Relaxed surfaces of Al2TeO6 (P42/mnm)

Miller indices refer to the conventional cell with roughly a = 4.4 Å, c = 8.7 Å. A slab's termination, or an adsorbate's site, needn't be the most stable one. Unless it was free, the lattice is the bulk crystal's, which may come from another functional.

A (110) slab (16 Al, 48 O and 8 Te atoms), relaxed in r2SCAN+rVV10:
72
Lattice="6.2841 0 0 0 8.7167 0 0 0 26.1563" pbc="T T F"
O 0 2.916 7.027
O 0 5.801 7.027
O 0 0 7.089
Al 0 1.412 8.078
Al 0 7.304 8.078
O 1.955 1.484 8.241
O 4.329 1.484 8.241
Te 0 4.358 8.188
O 1.986 4.358 8.248
O 4.298 4.358 8.248
O 1.955 7.232 8.241
O 4.329 7.232 8.241
Te 3.142 0 8.482
Al 3.142 2.951 8.53
Al 3.142 5.766 8.53
O 0 0 9.536
O 0 2.905 9.517
O 0 5.812 9.517
O 3.142 0 10.339
O 3.142 2.889 10.333
O 3.142 5.827 10.333
Te 0 0 11.426
Al 0 2.916 11.387
Al 0 5.801 11.387
O 1.246 1.472 11.493
O 5.038 1.472 11.493
O 1.225 4.358 11.485
O 5.059 4.358 11.485
O 1.246 7.245 11.493
O 5.038 7.245 11.493
Al 3.142 1.448 11.609
Te 3.142 4.358 11.59
Al 3.142 7.269 11.609
O 3.142 0 12.773
O 3.142 2.898 12.805
O 3.142 5.818 12.805
O 0 0 13.383
O 0 2.898 13.351
O 0 5.818 13.351
Al 0 1.448 14.548
Al 0 7.269 14.548
Te 0 4.358 14.566
Te 3.142 0 14.73
O 1.896 1.472 14.664
O 4.388 1.472 14.664
O 1.917 4.358 14.672
O 4.367 4.358 14.672
O 1.896 7.245 14.664
O 4.388 7.245 14.664
Al 3.142 2.916 14.77
Al 3.142 5.801 14.77
O 0 0 15.818
O 0 2.889 15.824
O 0 5.827 15.824
O 3.142 0 16.621
O 3.142 2.905 16.639
O 3.142 5.812 16.639
Al 0 2.951 17.626
Al 0 5.766 17.626
Te 0 0 17.674
O 1.187 1.484 17.916
O 5.097 1.484 17.916
O 1.156 4.358 17.908
O 5.128 4.358 17.908
O 1.187 7.232 17.916
O 5.097 7.232 17.916
Te 3.142 4.358 17.969
Al 3.142 1.412 18.079
Al 3.142 7.304 18.079
O 3.142 0 19.068
O 3.142 2.916 19.129
O 3.142 5.801 19.129

A (101) slab (12 Al, 36 O and 6 Te atoms), relaxed in r2SCAN+rVV10:
54
Lattice="4.4436 0 0 0 9.784 0 0 0 25.0643" pbc="T T F"
O 0.645 4.693 7.082
O 1.577 9.585 7.082
O 3.469 1.701 7.222
O 3.196 6.593 7.222
Al 4.374 3.126 7.611
Al 2.291 8.018 7.611
Te 2.299 0.867 8.472
O 1.305 2.515 8.506
Te 4.366 5.759 8.472
O 0.917 7.407 8.506
O 3.383 4.113 8.726
O 3.282 9.005 8.726
O 0.967 0.223 9.78
O 1.254 5.115 9.78
Al 2.17 3.455 9.945
Al 0.052 8.347 9.945
O 3.145 1.784 9.958
O 3.52 6.676 9.958
O 0.876 2.811 11.098
O 1.346 7.703 11.098
Al 0.024 1.122 11.175
Al 2.197 6.014 11.175
O 3.063 4.353 11.329
O 3.602 9.245 11.329
O 1.352 0.537 12.433
O 0.87 5.429 12.433
Te 0 3.73 12.532
Te 2.222 8.622 12.532
O 3.574 2.03 12.632
O 3.092 6.922 12.632
O 1.38 3.107 13.736
O 0.841 7.999 13.736
Al 2.246 1.445 13.889
Al 4.419 6.337 13.889
O 3.568 4.649 13.967
O 3.098 9.541 13.967
O 0.923 0.784 15.106
Al 2.274 4.004 15.12
O 1.298 5.676 15.106
Al 4.392 8.896 15.12
O 3.189 2.345 15.285
O 3.476 7.237 15.285
O 1.06 3.346 16.338
O 1.161 8.238 16.338
O 3.527 0.052 16.558
Te 0.077 1.7 16.592
O 3.138 4.944 16.558
Te 2.145 6.592 16.592
Al 0.069 4.333 17.453
Al 2.153 9.225 17.453
O 1.247 0.867 17.842
O 0.975 5.759 17.842
O 3.799 2.766 17.982
O 2.867 7.658 17.982

A (100) slab (12 Al, 36 O and 6 Te atoms), relaxed in r2SCAN+rVV10:
54
Lattice="4.4436 0 0 0 8.7167 0 0 0 27.1155" pbc="T T F"
O 0.71 1.431 7.006
O 0.642 4.358 7.046
O 0.71 7.285 7.006
Te 0.089 0 8.022
Al 0.159 2.965 7.953
Al 0.159 5.752 7.953
O 3.478 1.457 8.77
O 3.503 4.358 8.795
O 3.478 7.26 8.77
O 1.351 0 9.413
O 1.328 2.868 9.379
O 1.328 5.849 9.379
Al 2.255 1.446 10.232
Te 2.243 4.358 10.205
Al 2.255 7.271 10.232
O 3.134 0 11.058
O 3.131 2.886 11.081
O 3.131 5.831 11.081
O 0.913 1.46 11.591
O 0.896 4.358 11.587
O 0.913 7.257 11.591
Al 0.025 2.918 12.438
Al 0.025 5.798 12.438
Te 0.028 0 12.455
O 3.587 1.464 13.314
O 3.603 4.358 13.287
O 3.587 7.253 13.314
O 1.381 0 13.828
O 1.365 2.895 13.802
O 1.365 5.822 13.802
Al 2.247 1.44 14.677
Te 2.25 4.358 14.66
Al 2.247 7.277 14.677
O 3.118 0 15.529
O 3.135 2.898 15.525
O 3.135 5.818 15.525
O 0.909 1.473 16.034
O 0.909 7.244 16.034
O 0.912 4.358 16.058
Te 0.021 0 16.911
Al 0.033 2.913 16.884
Al 0.033 5.804 16.884
O 3.55 1.491 17.736
O 3.573 4.358 17.703
O 3.55 7.226 17.736
O 1.282 0 18.32
O 1.256 2.902 18.346
O 1.256 5.815 18.346
Te 2.31 4.358 19.094
Al 2.381 1.393 19.163
Al 2.381 7.324 19.163
O 2.864 0 20.07
O 2.932 2.927 20.11
O 2.932 5.79 20.11

A (201) slab (20 Al, 60 O and 10 Te atoms), relaxed in r2SCAN+rVV10:
90
Lattice="4.4436 0 0 0 17.9909 0 0 0 26.3643" pbc="T T F"
O 1.662 2.5 7.125
O 1.511 5.349 7.766
O 3.186 17.525 7.888
Al 2.287 1.004 8.001
O 0.628 15.593 8.147
Te 2.146 3.766 8.453
O 1.622 8.113 8.494
O 3.255 2.222 8.898
O 3.429 12.691 8.916
O 0.882 0.606 8.97
Al 4.364 14.137 9.007
Al 2.104 6.598 9.126
O 1.42 10.876 9.177
Te 4.354 16.919 9.276
O 3.224 4.946 9.492
Al 2.075 9.248 9.726
O 0.903 3.36 9.783
O 3.364 15.376 9.866
O 1.287 13.742 10.016
O 3.195 7.668 10.235
Al 4.431 1.744 10.264
Te 2.28 12.064 10.306
O 3.483 0.145 10.543
O 0.922 6.1 10.454
O 1.23 16.584 10.689
O 3.215 10.451 10.82
Al 4.433 4.55 10.963
O 0.933 8.944 11.136
Al 2.149 14.938 11.179
O 3.546 2.942 11.385
O 1.314 1.388 11.481
Te 4.443 7.352 11.628
O 3.124 13.324 11.566
O 0.934 11.764 11.748
Al 2.162 17.737 11.879
O 3.546 5.704 12.11
Al 0.026 10.186 12.224
O 1.318 4.207 12.261
O 3.03 16.151 12.351
O 0.853 14.6 12.456
Te 2.186 2.581 12.72
O 3.558 8.572 12.783
Al 0.004 12.935 12.874
O 1.347 7.002 12.975
O 3.066 0.935 13.128
O 0.844 17.438 13.236
O 3.569 11.371 13.389
Al 2.226 5.438 13.491
O 1.337 9.801 13.581
Te 4.408 15.792 13.644
O 3.074 3.773 13.908
O 0.808 2.222 14.013
Al 2.247 8.187 14.141
O 3.54 14.166 14.103
O 1.325 12.669 14.254
Al 4.384 0.636 14.485
O 3.156 6.609 14.617
Te 2.221 11.021 14.736
O 0.902 5.049 14.798
O 3.535 16.985 14.883
O 1.325 15.431 14.98
Al 4.371 3.435 15.185
O 3.155 9.429 15.228
Al 2.212 13.823 15.401
O 0.993 7.921 15.544
O 3.452 1.789 15.675
O 1.261 0.237 15.821
O 3.144 12.273 15.91
Te 0.058 6.309 16.058
O 0.973 10.704 16.129
Al 2.209 16.629 16.1
O 3.509 4.631 16.349
O 1.142 2.997 16.499
Al 4.297 9.125 16.639
O 3.125 15.013 16.582
O 1.002 13.427 16.873
Te 2.132 1.454 17.088
O 3.642 7.497 17.187
Al 4.326 11.775 17.239
Al 2.143 4.236 17.357
O 1.207 5.682 17.449
O 3.103 17.767 17.394
O 1.034 16.151 17.466
O 3.844 10.26 17.87
Te 4.368 14.607 17.911
O 2.849 2.78 18.217
Al 0.065 17.369 18.364
O 0.964 0.848 18.476
O 3.733 13.024 18.598
O 3.884 15.872 19.24

A (101) slab (20 Al, 60 O and 10 Te atoms), relaxed in r2SCAN+rVV10 with the first 34 atoms held:
90
Lattice="4.4436 0 0 0 9.784 0 0 0 32.982" pbc="T T F"
O 3.57 2.028 12.645
O 3.095 6.92 12.645
O 1.363 3.111 13.746
O 0.859 8.003 13.746
Al 2.222 1.438 13.858
Al 0 6.33 13.858
O 3.57 4.638 13.975
O 3.095 9.53 13.975
O 0.873 0.803 15.048
O 1.348 5.695 15.048
Al 2.222 4.003 15.165
Al 0 8.895 15.165
O 3.081 2.33 15.277
O 3.584 7.222 15.277
O 0.873 3.413 16.378
O 1.348 8.305 16.378
Te 0 1.712 16.491
Te 2.222 6.604 16.491
O 3.57 0.01 16.604
O 3.095 4.902 16.604
O 1.363 1.093 17.705
O 0.859 5.985 17.705
Al 0 4.312 17.817
Al 2.222 9.204 17.817
O 3.57 2.62 17.934
O 3.095 7.512 17.934
O 1.348 3.677 19.007
O 0.873 8.569 19.007
Al 2.222 1.985 19.124
Al 0 6.877 19.124
O 3.081 0.312 19.236
O 3.584 5.204 19.236
O 0.873 1.395 20.337
O 1.348 6.287 20.337
O 0.644 4.691 7.083
O 1.578 9.583 7.083
O 3.469 1.699 7.226
O 3.196 6.591 7.226
Al 4.375 3.125 7.614
Al 2.291 8.017 7.614
Te 2.299 0.865 8.475
O 1.304 2.514 8.51
Te 4.367 5.757 8.475
O 0.917 7.406 8.51
O 3.385 4.11 8.731
O 3.281 9.002 8.731
O 0.965 0.222 9.777
O 1.257 5.114 9.777
Al 2.165 3.454 9.948
Al 0.057 8.346 9.948
O 3.142 1.782 9.964
O 3.524 6.674 9.964
O 0.87 2.811 11.105
O 1.352 7.703 11.105
Al 0.022 1.122 11.175
Al 2.2 6.014 11.175
O 3.057 4.35 11.33
O 3.608 9.242 11.33
O 1.356 0.535 12.417
O 0.866 5.427 12.417
Te 4.432 3.729 12.539
Te 2.234 8.621 12.539
Te 2.21 4.586 20.443
Te 0.012 9.478 20.443
O 3.087 2.888 20.565
O 3.578 7.78 20.565
O 0.835 3.965 21.652
O 1.386 8.857 21.652
Al 4.422 2.301 21.807
Al 2.244 7.193 21.807
O 3.574 0.612 21.877
O 3.091 5.504 21.877
O 1.302 1.641 23.018
Al 4.387 4.861 23.034
O 0.92 6.533 23.018
Al 2.278 9.753 23.034
O 3.479 3.201 23.205
O 3.187 8.093 23.205
O 1.163 4.205 24.251
O 1.059 9.097 24.251
O 3.139 0.909 24.472
Te 2.145 2.558 24.507
O 3.526 5.801 24.472
Te 0.077 7.45 24.507
Al 0.069 0.298 25.368
Al 2.153 5.19 25.368
O 0.974 1.724 25.756
O 1.248 6.616 25.756
O 2.865 3.624 25.899
O 3.8 8.516 25.899
